Relaxed point defects in Nb4O5 (P42/nmc)

Each is one defect in a periodic cell, named by the atoms that it adds and removes. Nearby atoms may have rearranged, and its site needn't be the most stable one. Unless it was free, the lattice is the bulk crystal's, which may come from another functional.

One Nb vacancy (Nb47O60, net moment 1 μB), relaxed in r2SCAN:
107
Lattice="6.6547 -6.6547 4.8182 0.0049 13.3143 0 -6.6499 19.9691 9.6363" pbc="T T T"
O -0.228 3.004 1.188
O -0.221 6.895 1.21
O -0.263 9.743 1.207
O -0.317 13.593 1.286
O 1.668 11.482 1.388
Nb -0.319 4.988 2.209
Nb -0.258 11.673 2.155
Nb 0.312 8.331 2.629
Nb 3.035 8.336 2.63
Nb 3.127 1.61 2.665
Nb 0.206 14.916 2.661
O 3.088 -0.257 3.641
O 4.972 1.67 3.629
O 0.257 3.54 3.597
O 3.068 3.561 3.597
O 0.255 6.41 3.608
O 3.116 6.435 3.617
O -1.663 8.324 3.601
O 4.977 8.361 3.626
O 0.24 10.236 3.612
O 3.087 10.246 3.613
O 0.248 13.047 3.641
O -1.636 14.973 3.629
Nb 4.985 -3.032 4.588
Nb 5.011 -0.322 4.623
Nb 4.996 3.66 4.608
Nb 5.045 6.395 4.609
Nb -1.663 10.293 4.592
Nb -1.682 12.989 4.624
Nb -1.662 16.962 4.617
Nb -1.647 19.67 4.589
Nb 1.676 6.976 5.038
Nb 1.664 9.691 5.028
Nb 1.663 3.04 5.055
Nb 1.668 13.63 5.052
O 3.572 0.246 6.024
O 3.572 3.103 6.021
O 1.667 4.997 6.018
O -0.239 6.914 6.018
O 3.563 6.92 6.03
O -0.24 9.75 6.021
O 3.573 9.748 6.021
O 1.669 11.662 6.028
O -3.094 13.543 6.035
O -0.246 13.563 6.026
O -3.085 16.408 6.027
O -0.242 16.419 6.027
O -3.078 20.241 5.972
O -3.072 23.052 6.013
Nb 3.632 5.009 7.008
Nb -3.032 11.633 7.027
Nb -0.309 11.652 7.009
Nb 3.642 11.651 7.006
Nb -0.311 18.327 7.019
Nb -3.03 18.369 7.044
Nb 3.004 8.324 7.447
Nb -3.629 14.987 7.442
Nb 0.299 14.992 7.448
Nb 3.03 14.989 7.444
Nb -3.645 21.614 7.387
Nb 0.302 8.331 7.452
O 3.088 3.584 8.426
O 3.075 6.419 8.439
O 0.259 10.245 8.432
O 3.095 10.231 8.431
O 0.236 13.077 8.418
O 3.097 13.074 8.416
O -1.662 14.989 8.432
O -3.578 16.905 8.433
O 0.236 16.908 8.433
O 0.229 19.747 8.444
O -3.475 19.794 8.395
O -3.569 26.393 8.431
O -1.634 21.671 8.455
O -3.572 23.485 8.474
Nb -1.673 13.011 9.408
Nb -1.667 16.966 9.417
Nb -1.708 19.711 9.437
Nb -1.635 23.599 9.423
Nb 1.663 13.624 9.829
Nb 1.665 16.347 9.849
Nb -4.982 26.99 9.837
Nb 1.655 6.966 9.866
Nb 1.672 9.694 9.869
Nb -4.984 29.716 9.871
Nb -4.979 23.112 9.965
O -4.988 24.909 10.696
O 1.665 11.665 10.829
O -0.247 13.585 10.801
O -3.06 16.397 10.842
O -0.243 16.41 10.832
O -3.083 22.984 10.832
O -0.216 23.067 10.845
O -3.09 26.871 10.837
O 1.668 18.316 10.867
O -0.233 20.224 10.857
O -3.004 20.254 10.926
Nb -3.062 18.33 11.793
Nb -0.293 18.305 11.839
Nb -2.985 24.974 11.848
Nb -0.294 11.706 11.861
Nb 0.338 14.97 12.212
Nb 0.326 21.647 12.258
O 0.155 13.13 13.21
O 0.265 16.854 13.284
O 0.253 19.741 13.256
O 0.249 23.553 13.253
